Relaxed structures: P-6m2 MoC(10-11) on R-3m Ca2PI(0001)

6 cells of MoC(10-11) on 4 of Ca2PI(0001), with [10-1-2] along [1-100]; the film is strained by −1.7% and −1.8% in the plane and +1.5% along its normal. The learned potential PET-MAD placed the film on the substrate, for up to three pairs of terminations. DFT then relaxed up to 6 Å on each side of the interface, with the rest of the substrate held and the rest of the film rigid, and the same atoms of each slab alone.

The interface (42 C, 24 Ca, 12 I, 42 Mo and 12 P atoms), relaxed in r2SCAN+rVV10:
132
Lattice="-6.4335 -3.7144 0 4.289 -7.4288 0 0 0 50.4" pbc="T T F"
I 2.019 -6.265 7.138
I -0.126 -2.55 7.138
Ca 2.006 -3.798 9.185
Ca -0.139 -0.083 9.185
Ca 0.105 -7.373 9.364
Ca -2.04 -3.659 9.364
P -2.144 -8.668 10.57
P -4.289 -4.954 10.57
P -0.006 -4.959 10.806
P -2.151 -1.245 10.806
Ca -2.2 -6.225 12.047
Ca -4.344 -2.511 12.047
Ca 2.193 -6.166 12.127
Ca 0.048 -2.452 12.127
I 0 -7.429 14.36
I -2.145 -3.714 14.36
I 2.144 -3.714 14.36
I 0 0 14.36
Ca -2.145 -8.667 16.643
Ca -4.289 -4.952 16.643
Ca 0 -4.953 16.643
Ca -2.145 -1.238 16.643
P -2.144 -6.191 18.05
P 2.144 -6.191 18.05
P -4.289 -2.476 18.05
P 0 -2.476 18.05
Ca 0 -7.429 19.457
Ca -2.145 -3.714 19.457
Ca 2.144 -3.714 19.457
Ca 0 0 19.457
I -2.145 -8.667 21.74
I -4.289 -4.952 21.74
I 0 -4.953 21.74
I -2.145 -1.238 21.74
Ca 0.004 -9.901 24.044
Ca -2.138 -6.191 24.044
Ca 2.124 -6.203 24.024
Ca -0.017 -2.487 24.024
P -2.145 -11.136 25.395
P -4.283 -7.434 25.395
P -0.023 -7.443 25.493
P -2.161 -3.725 25.477
Ca -2.203 -8.701 26.837
Ca -4.335 -4.98 26.817
Ca 2.178 -8.641 26.87
Ca 0.041 -4.938 26.87
I 0.024 -2.463 28.816
I 2.171 -6.178 28.978
Mo -0.786 -7.893 31.675
Mo 3.183 -7.269 31.666
Mo -2.208 -5.416 31.668
Mo 1.738 -4.768 31.666
Mo -3.641 -2.934 31.668
Mo 0.295 -2.317 31.671
C 1.302 -8.344 31.918
C -0.133 -5.859 31.919
C -1.57 -3.393 31.927
C -2.624 -8.954 31.953
C -4.066 -6.482 31.956
C -5.494 -4.011 31.956
Mo -1.492 -9.953 33.522
Mo -2.923 -7.474 33.522
Mo 1.021 -6.85 33.498
Mo -4.355 -5.001 33.519
Mo -0.411 -4.376 33.507
Mo -1.841 -1.897 33.506
C -0.824 -7.915 33.776
C 3.108 -7.298 33.789
C -2.255 -5.44 33.777
C 1.676 -4.819 33.79
C -3.685 -2.963 33.777
C 0.248 -2.344 33.812
Mo 0.312 -8.91 35.395
Mo -1.118 -6.434 35.395
Mo 2.811 -5.816 35.399
Mo -2.547 -3.958 35.395
Mo 1.38 -3.339 35.405
Mo -0.048 -0.866 35.405
C -1.535 -9.976 35.703
C -2.964 -7.5 35.703
C 0.964 -6.883 35.695
C -4.394 -5.024 35.706
C -0.465 -4.408 35.698
C -1.896 -1.929 35.698
Mo -1.82 -8.491 37.287
Mo 2.111 -7.872 37.287
Mo -3.25 -6.015 37.287
Mo 0.681 -5.396 37.287
Mo -4.68 -3.538 37.287
Mo -0.748 -2.919 37.287
C 0.267 -8.936 37.607
C -1.163 -6.46 37.607
C 2.769 -5.841 37.607
C -2.593 -3.983 37.607
C 1.339 -3.365 37.607
C -0.091 -0.888 37.607
Mo -0.044 -7.464 39.18
Mo 3.887 -6.845 39.18
Mo -1.474 -4.988 39.18
Mo 2.458 -4.369 39.18
Mo -2.904 -2.512 39.18
Mo 1.028 -1.893 39.18
C -1.896 -8.534 39.492
C 2.036 -7.915 39.492
C -3.326 -6.058 39.492
C 0.606 -5.439 39.492
C -4.755 -3.582 39.492
C -0.824 -2.963 39.492
Mo -0.761 -9.528 41.086
Mo -2.191 -7.052 41.086
Mo 1.741 -6.433 41.086
Mo -3.62 -4.576 41.086
Mo 0.311 -3.957 41.086
Mo -1.119 -1.481 41.086
C -0.101 -7.498 41.37
C 3.831 -6.879 41.37
C -1.53 -5.022 41.37
C 2.401 -4.403 41.37
C -2.96 -2.546 41.37
C 0.972 -1.927 41.37
Mo -2.872 -9.096 42.951
Mo 1.06 -8.477 42.951
Mo -4.302 -6.62 42.951
Mo -0.37 -6.001 42.951
Mo -5.731 -4.144 42.951
Mo -1.8 -3.525 42.951
C -0.836 -9.57 43.197
C -2.266 -7.094 43.197
C 1.666 -6.474 43.197
C -3.695 -4.617 43.197
C 0.236 -3.998 43.197
C -1.193 -1.522 43.197

The strained slab of P-6m2 MoC(10-11) alone (42 C and 42 Mo atoms), relaxed in r2SCAN+rVV10:
84
Lattice="-6.4335 -3.7144 0 4.289 -7.4288 0 0 0 25.6" pbc="T T F"
Mo -0.806 -7.907 7.029
Mo 3.126 -7.288 7.029
Mo -2.236 -5.431 7.029
Mo 1.696 -4.812 7.029
Mo -3.665 -2.954 7.029
Mo 0.266 -2.335 7.029
C -2.661 -8.978 7.275
C 1.27 -8.359 7.275
C -4.091 -6.502 7.275
C -0.16 -5.883 7.275
C -5.521 -4.026 7.275
C -1.589 -3.407 7.275
Mo -1.52 -9.97 8.864
Mo -2.949 -7.494 8.864
Mo 0.982 -6.875 8.864
Mo -4.379 -5.017 8.864
Mo -0.447 -4.398 8.864
Mo -1.877 -1.922 8.864
C -0.856 -7.936 9.132
C 3.075 -7.317 9.132
C -2.286 -5.46 9.132
C 1.646 -4.841 9.132
C -3.716 -2.983 9.132
C 0.216 -2.364 9.132
Mo 0.28 -8.931 10.747
Mo -1.15 -6.455 10.747
Mo 2.782 -5.836 10.747
Mo -2.579 -3.978 10.747
Mo 1.352 -3.359 10.747
Mo -0.078 -0.883 10.747
C -1.567 -9.997 11.049
C -2.997 -7.521 11.049
C 0.935 -6.902 11.049
C -4.426 -5.045 11.049
C -0.495 -4.426 11.049
C -1.925 -1.95 11.049
Mo -1.854 -8.512 12.634
Mo 2.078 -7.893 12.634
Mo -3.284 -6.036 12.634
Mo 0.648 -5.417 12.634
Mo -4.713 -3.56 12.634
Mo -0.782 -2.941 12.634
C 0.233 -8.957 12.955
C -1.196 -6.481 12.955
C 2.735 -5.862 12.955
C -2.626 -4.005 12.955
C 1.306 -3.386 12.955
C -0.124 -0.91 12.955
Mo -0.078 -7.486 14.528
Mo 3.854 -6.867 14.528
Mo -1.508 -5.009 14.528
Mo 2.424 -4.39 14.528
Mo -2.937 -2.533 14.528
Mo 0.994 -1.914 14.528
C -1.929 -8.556 14.839
C 2.002 -7.937 14.839
C -3.359 -6.08 14.839
C 0.572 -5.46 14.839
C -4.789 -3.603 14.839
C -0.857 -2.984 14.839
Mo -0.795 -9.55 16.433
Mo -2.224 -7.074 16.433
Mo 1.707 -6.455 16.433
Mo -3.654 -4.597 16.433
Mo 0.278 -3.978 16.433
Mo -1.152 -1.502 16.433
C -0.134 -7.52 16.717
C 3.797 -6.901 16.717
C -1.564 -5.043 16.717
C 2.368 -4.424 16.717
C -2.993 -2.567 16.717
C 0.938 -1.948 16.717
Mo -2.906 -9.118 18.299
Mo 1.026 -8.499 18.299
Mo -4.335 -6.641 18.299
Mo -0.404 -6.022 18.299
Mo -5.765 -4.165 18.299
Mo -1.833 -3.546 18.299
C -0.87 -9.591 18.545
C -2.299 -7.115 18.545
C 1.632 -6.496 18.545
C -3.729 -4.639 18.545
C 0.203 -4.02 18.545
C -1.227 -1.543 18.545
